Relaxed structures: monolayer WSSe (Se side down) on Os(0001)

The learned potential PET-MAD placed the sheet on the contact. DFT then relaxed the sheet and the contact's outer planes.

The sheet on a slab of the contact (Os20S3Se3W3), relaxed in r2SCAN+rVV10:
29
Lattice="0 5.5997 0 -4.8495 -2.7999 0 0 0 28.2369" pbc="T T F"
Os -2.425 -1.4 7.058
Os 0 0 7.058
Os -2.425 1.4 7.058
Os 0 2.8 7.058
Os -4.041 -1.4 9.091
Os -1.617 0 9.091
Os -4.041 1.4 9.091
Os -1.617 2.8 9.091
Os -2.425 -1.4 11.229
Os 0 0 11.229
Os -2.425 1.4 11.229
Os 0 2.8 11.229
Os -4.041 -1.4 13.366
Os -1.617 0 13.366
Os -4.041 1.4 13.366
Os -1.617 2.8 13.366
Os -2.509 -1.392 15.43
Os -2.376 1.47 15.431
Os -4.814 2.723 15.431
Os 0 2.8 15.366
Se -3.162 -0.971 17.909
Se -1.689 1.823 17.909
Se -0.005 4.75 17.909
W -0.002 2.8 19.571
W -1.619 0.001 19.653
W -3.235 2.801 19.651
S -3.26 -0.919 21.151
S -1.594 1.882 21.151
S -0.002 4.639 21.151

The sheet on a slab of the contact (Os24S3Se3W3), relaxed in r2SCAN+rVV10:
33
Lattice="0 5.5997 0 -4.8495 -2.7999 0 0 0 30.3795" pbc="T T F"
Os -4.041 -1.4 7.069
Os -1.617 0 7.069
Os -4.041 1.4 7.069
Os -1.617 2.8 7.069
Os -2.425 -1.4 9.102
Os 0 0 9.102
Os -2.425 1.4 9.102
Os 0 2.8 9.102
Os -4.041 -1.4 11.225
Os -1.617 0 11.225
Os -4.041 1.4 11.225
Os -1.617 2.8 11.225
Os -2.425 -1.4 13.37
Os 0 0 13.37
Os -2.425 1.4 13.37
Os 0 2.8 13.37
Os -4.041 -1.4 15.492
Os -1.617 0 15.492
Os -4.041 1.4 15.492
Os -1.617 2.8 15.492
Os -4.801 -2.745 17.547
Os -2.425 -1.4 17.495
Os -2.402 1.331 17.547
Os -0.07 2.815 17.546
Se -4.107 3.225 20.05
Se -0.742 3.236 20.05
Se -2.434 0.545 20.05
W -2.428 -1.398 21.721
W -4.044 1.402 21.795
W -0.811 1.402 21.786
S -4.024 -2.317 23.294
S -2.425 0.445 23.294
S -0.833 3.279 23.294
